Relaxed point defects in Ti2SiC (P63/mmc)

Each is one defect in a periodic cell, named by the atoms that it adds and removes. Nearby atoms may have rearranged, and its site needn't be the most stable one. Unless it was free, the lattice is the bulk crystal's, which may come from another functional.

Br in place of one C atom (BrC23Si24Ti48), relaxed in r2SCAN:
96
Lattice="-9.1368 -5.2751 0 9.1368 -5.2751 0 0 0 12.8047" pbc="T T T"
C -4.566 -7.911 0.001
C -1.53 -7.895 0.001
C 1.535 -7.895 0.001
Br -9.134 -5.273 0.001
C -6.07 -5.274 0.001
C -3.043 -5.273 0.001
C 0.003 -5.274 0.001
C 3.049 -5.274 0.001
C 6.075 -5.274 0.001
C -1.53 -2.653 0.001
C 1.535 -2.653 0.001
C -4.566 -2.636 0
Ti -6.074 -7.04 1.175
Ti -3.057 -7.011 1.178
Ti 0.003 -7.015 1.175
Ti 3.062 -7.012 1.178
Ti -4.541 -4.393 1.178
Ti -1.531 -4.417 1.179
Ti 1.537 -4.417 1.178
Ti 4.546 -4.393 1.179
Ti -3.057 -1.765 1.175
Ti -1.705 -9.563 1.32
Ti -7.426 -4.288 1.321
Ti 0.003 -1.97 1.32
Si 0.002 -8.758 3.222
Si -3.21 -8.692 3.234
Si -7.584 -6.169 3.222
Si -4.573 -6.17 3.209
Si 1.507 -6.151 3.209
Si 4.577 -6.172 3.209
Si -1.502 -6.149 3.209
Si 0.005 -3.709 3.234
Si -3.056 -3.5 3.209
Si 3.061 -3.502 3.209
Si -5.916 -3.416 3.234
Si -1.549 -0.894 3.222
Ti -1.529 -9.665 5.214
Ti -6.086 -7.034 5.238
Ti -3.045 -7.024 5.238
Ti 0.002 -7.029 5.239
Ti 3.05 -7.024 5.238
Ti -7.604 -4.39 5.214
Ti -4.558 -4.397 5.238
Ti -1.527 -4.401 5.237
Ti 1.531 -4.401 5.238
Ti 4.562 -4.397 5.237
Ti -3.046 -1.759 5.239
Ti 0.002 -1.767 5.214
C -4.566 -7.911 6.403
C -1.519 -7.914 6.404
C 1.524 -7.914 6.403
C -9.135 -5.274 6.402
C -6.092 -5.274 6.403
C -3.043 -5.274 6.404
C 0.002 -5.274 6.403
C 3.048 -5.274 6.404
C 6.096 -5.274 6.403
C -4.566 -2.636 6.404
C -1.519 -2.634 6.403
C 1.524 -2.634 6.404
Ti -3.046 -8.789 7.568
Ti 0.002 -8.781 7.592
Ti -7.604 -6.158 7.592
Ti -4.558 -6.15 7.569
Ti 4.562 -6.15 7.57
Ti -1.527 -6.147 7.57
Ti 1.531 -6.147 7.569
Ti -6.087 -3.514 7.569
Ti -3.045 -3.524 7.57
Ti 0.002 -3.518 7.568
Ti 3.05 -3.524 7.57
Ti -1.529 -0.883 7.592
Si -1.543 -9.656 9.585
Si -5.915 -7.13 9.573
Si -3.059 -7.049 9.597
Si 3.063 -7.046 9.597
Si 0.004 -6.833 9.573
Si -7.589 -4.381 9.585
Si -4.571 -4.374 9.597
Si -1.498 -4.402 9.597
Si 1.503 -4.4 9.597
Si 4.576 -4.371 9.597
Si -3.213 -1.855 9.573
Si 0.003 -1.783 9.585
Ti 0.003 -8.577 11.486
Ti -7.426 -6.26 11.486
Ti -1.705 -0.985 11.487
Ti -3.057 -8.782 11.631
Ti -4.541 -6.154 11.628
Ti 4.546 -6.154 11.628
Ti -1.531 -6.13 11.628
Ti 1.537 -6.13 11.628
Ti -6.075 -3.507 11.632
Ti -3.056 -3.536 11.628
Ti 0.003 -3.531 11.632
Ti 3.062 -3.536 11.628
